Relaxed structures: Hf3Fe4In

In Hf3Fe4In, a fraction x of the Hf atoms was replaced by Zr. Every composition used one cell of 16 atoms with 6 of these sites, and the atoms and the lattice relaxed.

Hf3Fe4In (C2/m), relaxed in r2SCAN:
{"group": "C2/m", "cell": {"a": 7.611, "b": 4.392, "c": 7.606, "beta": 109.47}, "sites": [["Fe", "4i", 0.1212, 0, 0.3636], ["Fe", "4i", 0.1268, 0.5, 0.8803], ["Hf", "2a", 0, 0, 0], ["Hf", "4i", 0.2466, 0, 0.7398], ["In", "2d", 0, 0.5, 0.5]]}

Hf3Fe4In (C2/m), relaxed in PBEsol:
{"group": "C2/m", "cell": {"a": 7.564, "b": 4.364, "c": 7.551, "beta": 109.49}, "sites": [["Fe", "4i", 0.1212, 0, 0.3633], ["Fe", "4i", 0.1268, 0.5, 0.8806], ["Hf", "2a", 0, 0, 0], ["Hf", "4i", 0.2466, 0, 0.7399], ["In", "2d", 0, 0.5, 0.5]]}

Hf3Fe4In (C2/m), relaxed in HSE06:
{"group": "C2/m", "cell": {"a": 7.618, "b": 4.398, "c": 7.615, "beta": 109.49}, "sites": [["Fe", "4i", 0.1214, 0, 0.3643], ["Fe", "4i", 0.1271, 0.5, 0.8813], ["Hf", "2a", 0, 0, 0], ["Hf", "4i", 0.2464, 0, 0.7392], ["In", "2d", 0, 0.5, 0.5]]}

Hf3Fe4In (C2/m), relaxed in HSEsol:
{"group": "C2/m", "cell": {"a": 7.546, "b": 4.356, "c": 7.532, "beta": 109.52}, "sites": [["Fe", "4i", 0.1213, 0, 0.3639], ["Fe", "4i", 0.127, 0.5, 0.8811], ["Hf", "2a", 0, 0, 0], ["Hf", "4i", 0.2462, 0, 0.7386], ["In", "2d", 0, 0.5, 0.5]]}

Hf5ZrFe8In2 (C2/m), relaxed in PBEsol:
{"group": "C2/m", "cell": {"a": 14.47, "b": 4.369, "c": 7.574, "beta": 100.07}, "sites": [["Fe", "4i", 0.0598, 0.5, 0.1872], ["Fe", "4i", 0.0599, 0, 0.6859], ["Fe", "4i", 0.1814, 0, 0.0604], ["Fe", "4i", 0.1818, 0.5, 0.5606], ["Hf", "2d", 0, 0.5, 0.5], ["Hf", "4i", 0.1303, 0, 0.3778], ["Hf", "4i", 0.1308, 0.5, 0.8757], ["In", "4i", 0.2497, 0.5, 0.2498], ["Zr", "2a", 0, 0, 0]]}

Hf5ZrFe8In2 (C2/m), relaxed in HSE06:
{"group": "C2/m", "cell": {"a": 14.591, "b": 4.403, "c": 7.626, "beta": 100.03}, "sites": [["Fe", "4i", 0.0594, 0.5, 0.1867], ["Fe", "4i", 0.0596, 0, 0.6863], ["Fe", "4i", 0.182, 0, 0.0606], ["Fe", "4i", 0.1823, 0.5, 0.5608], ["Hf", "2d", 0, 0.5, 0.5], ["Hf", "4i", 0.1306, 0, 0.3781], ["Hf", "4i", 0.1312, 0.5, 0.8759], ["In", "4i", 0.2496, 0.5, 0.2502], ["Zr", "2a", 0, 0, 0]]}

Hf3Zr3Fe8In2 (Cm), relaxed in PBEsol:
{"group": "Cm", "cell": {"a": 14.515, "b": 4.377, "c": 7.586, "beta": 100.05}, "sites": [["Fe", "2a", 0.0592, 0.5, 0.1864], ["Fe", "2a", 0.0592, 0, 0.6863], ["Fe", "2a", 0.181, 0, 0.0603], ["Fe", "2a", 0.1819, 0.5, 0.5606], ["Fe", "2a", 0.3189, 0, 0.4404], ["Fe", "2a", 0.319, 0.5, 0.9389], ["Fe", "2a", 0.4403, 0, 0.8128], ["Fe", "2a", 0.4405, 0.5, 0.3142], ["Hf", "2a", 0.3701, 0.5, 0.6232], ["Hf", "2a", 0.4996, 0, 0.5006], ["Hf", "2a", 0.4997, 0.5, 0.9991], ["In", "2a", 0.2501, 0.5, 0.2504], ["In", "2a", 0.2502, 0, 0.7497], ["Zr", "2a", 0.1303, 0, 0.3767], ["Zr", "2a", 0.1306, 0.5, 0.8768], ["Zr", "2a", 0.3695, 0, 0.1234]]}

Hf3Zr3Fe8In2 (Cm), relaxed in HSE06:
{"group": "Cm", "cell": {"a": 14.615, "b": 4.412, "c": 7.642, "beta": 100.03}, "sites": [["Fe", "2a", 0.059, 0, 0.6863], ["Fe", "2a", 0.0591, 0.5, 0.1864], ["Fe", "2a", 0.1815, 0, 0.0604], ["Fe", "2a", 0.1821, 0.5, 0.5608], ["Fe", "2a", 0.3184, 0, 0.44], ["Fe", "2a", 0.3185, 0.5, 0.9389], ["Fe", "2a", 0.4406, 0, 0.813], ["Fe", "2a", 0.4407, 0.5, 0.3141], ["Hf", "2a", 0.3694, 0.5, 0.623], ["Hf", "2a", 0.4996, 0, 0.5004], ["Hf", "2a", 0.4998, 0.5, 0.9994], ["In", "2a", 0.2501, 0, 0.7497], ["In", "2a", 0.2501, 0.5, 0.2504], ["Zr", "2a", 0.1311, 0, 0.3771], ["Zr", "2a", 0.1312, 0.5, 0.877], ["Zr", "2a", 0.3689, 0, 0.123]]}

Hf3Zr3Fe8In2 (Cm), relaxed in HSEsol:
{"group": "Cm", "cell": {"a": 14.464, "b": 4.37, "c": 7.568, "beta": 100.02}, "sites": [["Fe", "2a", 0.059, 0, 0.6863], ["Fe", "2a", 0.0592, 0.5, 0.1864], ["Fe", "2a", 0.1812, 0, 0.0603], ["Fe", "2a", 0.182, 0.5, 0.5607], ["Fe", "2a", 0.3187, 0, 0.4401], ["Fe", "2a", 0.3188, 0.5, 0.9389], ["Fe", "2a", 0.4405, 0, 0.8129], ["Fe", "2a", 0.4406, 0.5, 0.3141], ["Hf", "2a", 0.3692, 0.5, 0.6229], ["Hf", "2a", 0.4996, 0, 0.5005], ["Hf", "2a", 0.4998, 0.5, 0.9993], ["In", "2a", 0.2501, 0, 0.7497], ["In", "2a", 0.2501, 0.5, 0.2504], ["Zr", "2a", 0.1312, 0, 0.3772], ["Zr", "2a", 0.1313, 0.5, 0.877], ["Zr", "2a", 0.3687, 0, 0.123]]}

HfZr5Fe8In2 (C2/m), relaxed in PBEsol:
{"group": "C2/m", "cell": {"a": 14.542, "b": 4.387, "c": 7.603, "beta": 100.06}, "sites": [["Fe", "4i", 0.0594, 0.5, 0.1872], ["Fe", "4i", 0.0595, 0, 0.6857], ["Fe", "4i", 0.1808, 0, 0.0602], ["Fe", "4i", 0.1812, 0.5, 0.5604], ["Hf", "2d", 0, 0.5, 0.5], ["In", "4i", 0.2497, 0.5, 0.2498], ["Zr", "2a", 0, 0, 0], ["Zr", "4i", 0.1307, 0, 0.378], ["Zr", "4i", 0.1312, 0.5, 0.8759]]}

HfZr5Fe8In2 (C2/m), relaxed in HSE06:
{"group": "C2/m", "cell": {"a": 14.647, "b": 4.421, "c": 7.656, "beta": 100.02}, "sites": [["Fe", "4i", 0.0591, 0.5, 0.1867], ["Fe", "4i", 0.0593, 0, 0.6861], ["Fe", "4i", 0.1813, 0, 0.0604], ["Fe", "4i", 0.1816, 0.5, 0.5606], ["Hf", "2d", 0, 0.5, 0.5], ["In", "4i", 0.2496, 0.5, 0.2502], ["Zr", "2a", 0, 0, 0], ["Zr", "4i", 0.1312, 0, 0.3783], ["Zr", "4i", 0.1319, 0.5, 0.8762]]}

Zr3Fe4In (C2/m), relaxed in r2SCAN:
{"group": "C2/m", "cell": {"a": 7.673, "b": 4.431, "c": 7.669, "beta": 109.5}, "sites": [["Fe", "4i", 0.1207, 0, 0.3623], ["Fe", "4i", 0.1268, 0.5, 0.8804], ["In", "2d", 0, 0.5, 0.5], ["Zr", "2a", 0, 0, 0], ["Zr", "4i", 0.2456, 0, 0.7366]]}

Zr3Fe4In (C2/m), relaxed in PBEsol:
{"group": "C2/m", "cell": {"a": 7.612, "b": 4.393, "c": 7.601, "beta": 109.48}, "sites": [["Fe", "4i", 0.1206, 0, 0.3619], ["Fe", "4i", 0.1269, 0.5, 0.8807], ["In", "2d", 0, 0.5, 0.5], ["Zr", "2a", 0, 0, 0], ["Zr", "4i", 0.2457, 0, 0.7371]]}

Zr3Fe4In (C2/m), relaxed in HSE06:
{"group": "C2/m", "cell": {"a": 7.663, "b": 4.424, "c": 7.661, "beta": 109.5}, "sites": [["Fe", "4i", 0.1209, 0, 0.3629], ["Fe", "4i", 0.1271, 0.5, 0.8812], ["In", "2d", 0, 0.5, 0.5], ["Zr", "2a", 0, 0, 0], ["Zr", "4i", 0.2454, 0, 0.7361]]}

Zr3Fe4In (C2/m), relaxed in HSEsol:
{"group": "C2/m", "cell": {"a": 7.591, "b": 4.384, "c": 7.584, "beta": 109.53}, "sites": [["Fe", "4i", 0.1208, 0, 0.3624], ["Fe", "4i", 0.127, 0.5, 0.8809], ["In", "2d", 0, 0.5, 0.5], ["Zr", "2a", 0, 0, 0], ["Zr", "4i", 0.2453, 0, 0.7358]]}
